Relaxed point defects in CaMg7Si8As16 (P1)

Each is one defect in a periodic cell, named by the atoms that it adds and removes. Nearby atoms may have rearranged, and its site needn't be the most stable one. Unless it was free, the lattice is the bulk crystal's, which may come from another functional.

One interstitial Ca atom (As32Ca3Mg14Si16, charge +1, atomic moments summing to 0.4 μB), relaxed in r2SCAN:
65
Lattice="-6.8353 0.0079 6.5891 6.8465 0.0078 6.5888 0.056 16.9293 -0.0006" pbc="T T T"
As 0.436 0.826 2.396
As 0.404 9.401 2.377
As 0.725 13.887 2.621
As -2.749 7.298 2.685
As 0.766 5.419 3.01
Mg -0.554 3.082 3.236
Mg 2.856 0.978 3.321
Mg 2.833 9.573 3.267
Mg -0.571 11.677 3.257
Si 2.976 13.778 3.322
Si -0.428 15.818 3.328
Si 3.14 5.285 3.378
Si -0.467 7.435 3.381
As 4.153 5.267 5.563
As -3.857 5.124 5.68
As -3.764 13.691 5.676
As 3.057 13.665 5.681
As -0.314 15.957 5.687
As -4.141 1.054 5.811
As -0.74 2.89 5.821
As -0.38 7.571 5.76
As -4.144 9.905 5.841
As 2.676 1.271 5.901
As 2.728 9.748 5.878
As -0.668 11.522 5.863
As 6.145 11.606 5.915
Ca 1.339 5.031 5.955
Mg -3.004 7.684 6.338
Si -3.048 2.998 6.484
Si -6.346 0.827 6.629
Si 0.432 1.014 6.622
Si 4.007 3.108 6.63
Si 0.467 9.603 6.613
Si -6.36 9.709 6.594
Si -2.891 11.736 6.613
Si 3.899 11.697 6.611
Mg -6.179 13.71 6.618
Mg 0.638 13.697 6.574
Mg -2.724 15.882 6.602
Mg 4.023 15.936 6.563
Ca -6.586 5.283 6.746
Mg 4.101 7.678 6.677
Ca -1.493 5.281 7.496
As -3.041 3.266 8.911
As 0.361 0.912 8.987
As 3.844 3.331 8.99
As 0.391 9.479 8.96
As -2.972 11.819 8.981
As 3.834 11.812 8.973
As -2.728 7.319 9.115
As 0.759 5.483 9.164
As 0.747 13.927 9.169
As -2.68 15.715 9.2
As 4.174 15.718 9.167
Mg 2.832 1.009 9.783
Mg 2.814 9.579 9.842
Si 2.998 5.328 9.916
Si -0.433 7.495 9.868
Mg -0.544 11.748 9.904
Si 2.991 13.803 9.894
Si -0.424 15.834 9.905
Mg -0.572 3.165 9.983
As -0.342 7.794 12.214
As -0.384 15.867 12.267
As -0.624 2.727 12.531

Ca in place of one As atom (As31Ca3Mg14Si16, charge -3), loosely relaxed in r2SCAN:
64
Lattice="-6.8353 0.0079 6.5891 6.8465 0.0078 6.5888 0.056 16.9293 -0.0006" pbc="T T T"
As 0.561 9.486 2.342
As 0.369 0.903 2.407
As 0.73 13.97 2.532
As 0.679 5.477 2.816
Mg -0.689 11.765 3.115
Mg 2.815 1.031 3.334
Mg -0.678 3.122 3.254
Si -0.409 7.584 3.278
Si -0.462 15.822 3.334
Si 2.963 13.851 3.37
Si 3.006 5.445 3.467
Mg 2.864 9.718 3.568
As -3.046 5.298 5.593
As -0.343 8.093 5.59
As 3.247 13.391 5.637
As -0.377 15.854 5.726
As 3.231 5.427 5.82
Si 0.991 10.108 5.845
As -0.583 11.841 5.751
As -3.843 13.686 5.796
As -4.214 1.297 5.926
As -0.745 2.674 5.88
As 6.039 2.905 5.868
Ca 0.204 5.286 5.869
As -3.86 9.779 5.943
As 2.739 1.114 5.952
Mg 4.47 7.995 6.016
As 6.059 11.373 6.041
Si 3.29 10.517 6.083
Mg -6.317 13.554 6.549
Si 0.492 0.854 6.64
Si -6.481 0.994 6.618
Si 3.78 3.203 6.573
Ca -5.778 4.995 6.555
Si -6.136 9.719 6.555
Si -2.785 11.765 6.633
Mg 0.912 13.769 6.626
Mg 3.986 15.696 6.602
Mg -2.821 15.936 6.589
Si -2.901 3.14 6.668
Mg -2.624 7.709 6.796
Ca 1.839 7.695 7.483
As 3.764 11.938 8.8
As 0.388 0.916 9.013
As 3.762 3.369 8.951
As 0.371 9.487 9.017
As -2.927 11.902 8.989
As -3.061 3.392 9.055
As 4.203 7.426 9.075
As 0.76 5.528 9.224
As -2.695 15.795 9.179
As 0.754 13.944 9.256
As 4.113 15.733 9.255
As -2.615 7.405 9.398
Mg -0.569 3.229 9.834
Si 3.106 5.45 9.848
Mg 2.841 1.054 9.892
Si -0.455 15.857 9.937
Mg 2.853 9.824 9.952
Si 3.014 13.724 10.024
Si -0.277 7.551 10.092
Mg -0.534 11.716 10.08
As -0.372 15.927 12.313
As 0.132 7.55 12.4

Ca in place of one As atom (As31Ca3Mg14Si16, charge -2, atomic moments summing to 0.4 μB), loosely relaxed in r2SCAN:
64
Lattice="-6.8353 0.0079 6.5891 6.8465 0.0078 6.5888 0.056 16.9293 -0.0006" pbc="T T T"
As 0.45 0.937 2.498
As 0.475 9.394 2.491
As -2.611 7.271 2.643
As 0.85 13.912 2.648
As -2.585 15.698 2.679
Mg 2.966 1.077 3.32
Si 0.93 5.486 3.324
Mg 2.946 9.515 3.344
Mg -0.483 3.282 3.439
Mg -0.399 11.687 3.374
Si 3.091 13.783 3.391
Si -0.32 15.836 3.36
Si -0.364 7.362 3.457
As -3.166 5.145 5.675
As -0.302 15.87 5.725
As -0.507 8.068 5.768
As 3.178 13.64 5.766
As -3.686 13.652 5.777
As -4.14 1.138 5.93
As 2.886 5.063 5.879
As 2.865 1.186 5.958
As -0.593 2.68 6.032
As 6.161 2.98 5.958
As -4.005 9.745 5.987
As 2.882 9.735 5.966
As -0.539 11.701 5.986
Ca 0.123 5.435 6.299
Mg 4.075 7.363 6.621
Mg -6.118 13.709 6.645
Si 0.646 0.816 6.658
Si -6.377 1.072 6.694
Si -2.855 2.964 6.679
Si -6.271 9.564 6.722
Si 0.638 9.788 6.715
Si -2.8 11.677 6.695
Si 4.04 11.653 6.692
Mg 0.773 13.776 6.721
Mg -2.727 15.919 6.665
Mg 4.141 15.909 6.659
Si 3.901 3.21 6.797
Mg -2.772 7.595 6.844
Ca -5.705 5.111 7.101
Mg -0.495 3.047 8.779
As -3.098 3.333 8.924
As 0.602 0.748 9.031
As 0.729 9.608 9.074
As -2.901 11.807 9.068
As 4.01 11.83 9.068
As 3.903 3.289 9.158
As 0.782 5.563 9.271
As 0.823 13.891 9.32
As -2.597 15.729 9.276
As -2.561 7.391 9.385
Si -0.31 7.668 9.886
Mg 2.982 1.012 9.961
Si 3.071 5.338 9.974
Mg 3.109 9.521 9.976
Mg -0.475 11.696 9.992
Si 3.094 13.777 10.002
Si -0.35 15.82 10.017
Ca -1.786 5.073 10.789
As -0.156 7.567 12.317
As -0.263 15.978 12.38
As -0.552 11.518 12.586

Si in place of one As atom (As31Ca2Mg14Si17, charge -1), relaxed in r2SCAN:
64
Lattice="-6.8353 0.0079 6.5891 6.8465 0.0078 6.5888 0.056 16.9293 -0.0006" pbc="T T T"
As 0.39 0.879 2.394
As 0.409 9.424 2.371
As -2.663 7.257 2.637
As 0.737 13.904 2.632
Si 0.754 5.411 2.874
Mg 2.842 1.065 3.277
Mg -0.576 3.169 3.29
Si 3.033 5.339 3.296
Si -0.374 7.396 3.34
Mg 2.857 9.505 3.253
Mg -0.54 11.679 3.288
Si 2.998 13.784 3.33
Si -0.429 15.843 3.324
As 3.82 5.213 5.572
As -3.844 5.135 5.668
As -0.353 7.736 5.701
As -3.745 13.638 5.687
As 3.119 13.661 5.696
As -0.343 15.934 5.691
As -4.12 1.148 5.885
As 2.642 1.229 5.885
As -0.78 2.864 5.898
As -4.007 9.728 5.906
As 2.778 9.775 5.874
As -0.617 11.592 5.899
Ca 0.931 5.203 6.05
Mg -2.795 7.408 6.547
Si -6.354 0.892 6.61
Si 0.402 0.993 6.627
Si -3.008 3.133 6.59
Si 3.936 3.084 6.602
Ca -6.663 5.204 6.6
Mg 4.083 7.625 6.637
Si -6.273 9.656 6.593
Si 0.523 9.668 6.618
Si -2.862 11.67 6.615
Si 3.975 11.68 6.618
Mg -6.152 13.695 6.628
Mg 0.692 13.738 6.59
Mg -2.768 15.895 6.599
Mg 4.052 15.96 6.57
As -3.011 3.325 8.946
As 0.377 0.911 9
As 3.823 3.318 8.966
As 0.473 9.484 8.976
As -2.98 11.807 8.99
As 3.861 11.804 8.991
As 0.732 5.524 9.088
As -2.671 7.305 9.16
As 0.744 13.932 9.187
As -2.684 15.738 9.214
As 4.16 15.729 9.188
Mg -0.563 3.276 9.783
Si -0.408 7.486 9.848
Mg 2.832 1.038 9.866
Si 2.959 5.33 9.891
Mg 2.908 9.505 9.883
Mg -0.538 11.721 9.891
Si 2.997 13.791 9.905
Si -0.423 15.852 9.928
As -0.351 7.792 12.202
As -0.34 15.867 12.295
As -0.743 2.668 12.362
As -0.606 11.587 12.497
